Relaxed point defects in HgTeAgI (P212121)

Each is one defect in a periodic cell, named by the atoms that it adds and removes. Nearby atoms may have rearranged, and its site needn't be the most stable one. Unless it was free, the lattice is the bulk crystal's, which may come from another functional.

One interstitial H atom (Ag12HHg12I12Te12, charge +1), loosely relaxed in r2SCAN+rVV10:
49
Lattice="7.4069 -8.0141 0 7.4069 0 -8.9844 7.4069 8.0141 8.9844" pbc="T T T"
Ag 8.554 -2.095 -7.988
I 11.273 -2.95 -7.747
Te 7.482 -0.719 -5.839
I 11.042 0.933 -5.847
Ag 13.651 -6.194 -5.38
Hg 12.617 -2.092 -5.222
Hg 9.088 -1.857 -4.01
Hg 16.457 -1.989 -3.851
Ag 10.04 -5.787 -3.519
Ag 10.015 2.081 -3.496
I 14.787 -4.937 -3.171
Te 11.239 -3.235 -3.193
Te 11.27 4.657 -3.216
I 7.353 -4.952 -3.13
I 14.95 -0.972 -1.363
Te 18.469 0.675 -1.368
Te 3.701 0.777 -1.412
I 7.557 -0.882 -1.308
Te 11.103 0.764 -1.333
Ag 4.885 -1.802 -1.141
Ag 12.286 6.092 -1.077
Ag 12.261 -1.83 -1.047
Hg 13.195 2.23 -0.498
Hg 5.733 2.253 -0.453
Hg 9.422 -6.288 0.438
Ag 8.666 -2.621 0.466
Hg 16.874 1.82 0.468
Hg 9.531 1.936 0.509
Ag 15.961 -2.035 1.043
I 11.275 -2.993 1.316
Te 14.823 3.324 1.345
Te 7.407 3.377 1.319
I 11.213 5.015 1.289
Te 7.341 -4.871 1.38
H 8.051 -1.487 1.975
I 11.05 0.967 3.145
I 18.423 0.989 3.149
Te 14.922 -0.6 3.154
Te 7.471 -0.592 3.336
Ag 6.109 2.18 3.428
Ag 13.672 1.988 3.487
Hg 12.798 5.799 3.932
Hg 12.831 -2.053 4.004
Hg 9.129 6.187 4.924
Ag 10.064 2.13 5.492
I 7.361 2.965 5.791
Te 11.193 4.715 5.805
I 7.546 7.031 7.622
Hg 13.181 2.106 8.424

One interstitial H atom (Ag12HHg12I12Te12, charge -1), loosely relaxed in r2SCAN+rVV10:
49
Lattice="7.4069 -8.0141 0 7.4069 0 -8.9844 7.4069 8.0141 8.9844" pbc="T T T"
I 11.241 -3.01 -7.666
Te 7.558 -0.773 -5.947
I 11.054 0.976 -5.84
I 11.196 -7.032 -5.593
Ag 13.882 -6.198 -5.509
Hg 12.752 -2.056 -5.054
Hg 9.074 -1.914 -4.046
Hg 16.433 -1.822 -4.004
Ag 9.958 2.013 -3.507
Ag 9.953 -5.876 -3.382
I 7.313 -4.927 -3.242
Te 11.213 -3.299 -3.205
I 14.719 -5.039 -3.123
Te 18.366 -3.38 -2.952
Te 18.495 0.857 -1.651
I 14.747 -1.11 -1.445
I 7.517 -0.978 -1.38
Te 11.02 0.654 -1.351
Te 3.654 0.73 -1.272
Ag 19.596 -1.632 -1.083
Ag 4.866 -1.854 -1.02
Ag 12.087 -1.948 -0.964
Hg 13.183 2.019 -0.508
Hg 5.748 2.205 -0.464
Hg 9.39 -6.153 0.491
Hg 9.438 1.824 0.487
Hg 16.714 1.061 0.634
Ag 15.917 5.682 0.944
Ag 8.499 -2.096 1.002
Ag 16.05 -2.08 1.047
H 17.095 -0.532 1.168
Te 14.956 3.071 1.213
I 11.412 4.894 1.231
Te 7.31 -4.692 1.328
Te 7.403 3.379 1.314
I 11.144 -3.027 1.418
Te 7.488 -0.635 3.114
I 10.996 0.997 3.068
Te 14.637 -0.807 3.201
Ag 13.709 1.895 3.401
Ag 6.301 1.962 3.422
Hg 12.745 5.958 3.854
Hg 12.708 -2.158 4.439
Hg 9.078 6.323 4.94
Ag 9.986 2.355 5.295
I 7.289 3.059 5.804
Te 11.181 4.874 5.763
I 7.573 7.06 7.68
Hg 13.021 2.224 8.538

One interstitial H atom (Ag12HHg12I12Te12, atomic moments summing to 0.7 μB), loosely relaxed in r2SCAN+rVV10:
49
Lattice="7.4069 -8.0141 0 7.4069 0 -8.9844 7.4069 8.0141 8.9844" pbc="T T T"
I 11.248 -3.021 -7.695
Te 7.513 -0.781 -5.94
I 11.044 0.979 -5.847
Ag 13.774 -6.222 -5.505
Hg 12.718 -2.06 -5.063
Hg 16.458 -1.864 -4.062
Hg 9.051 -1.88 -4.019
Ag 9.997 2.042 -3.488
Ag 9.956 -5.874 -3.44
I 7.29 -5.006 -3.175
I 14.744 -5.028 -3.174
Te 11.185 -3.299 -3.215
Te 18.473 -3.354 -3.108
Te 18.532 0.769 -1.551
I 14.816 -1.156 -1.396
I 7.532 -0.961 -1.377
Te 11.018 0.666 -1.322
Te 3.717 0.824 -1.303
Ag 19.671 -1.768 -1.142
Ag 12.14 -1.96 -1.004
Ag 4.852 -1.777 -1.016
Hg 13.175 2.046 -0.499
Hg 5.783 2.352 -0.498
Hg 9.431 -6.118 0.48
Hg 16.751 1.259 0.54
Hg 9.455 1.877 0.495
Ag 8.453 -2.107 1.013
Ag 15.938 5.675 0.979
Ag 16.046 -2.07 1.079
H 16.924 -0.55 1.076
I 11.33 4.922 1.217
Te 14.889 3.08 1.282
Te 7.33 -4.714 1.365
I 11.137 -3.011 1.376
Te 7.424 3.395 1.383
Te 7.463 -0.636 3.135
I 10.98 0.98 3.141
Te 14.748 -0.745 3.203
I 18.504 0.946 3.296
Ag 13.615 1.933 3.463
Ag 6.266 1.965 3.486
Hg 12.76 5.91 3.937
Hg 12.724 -2.236 4.103
Hg 9.055 6.238 5.012
Ag 10.009 2.284 5.418
I 7.32 3.06 5.841
Te 11.188 4.824 5.828
I 7.591 7.03 7.687
Hg 13.05 2.202 8.579
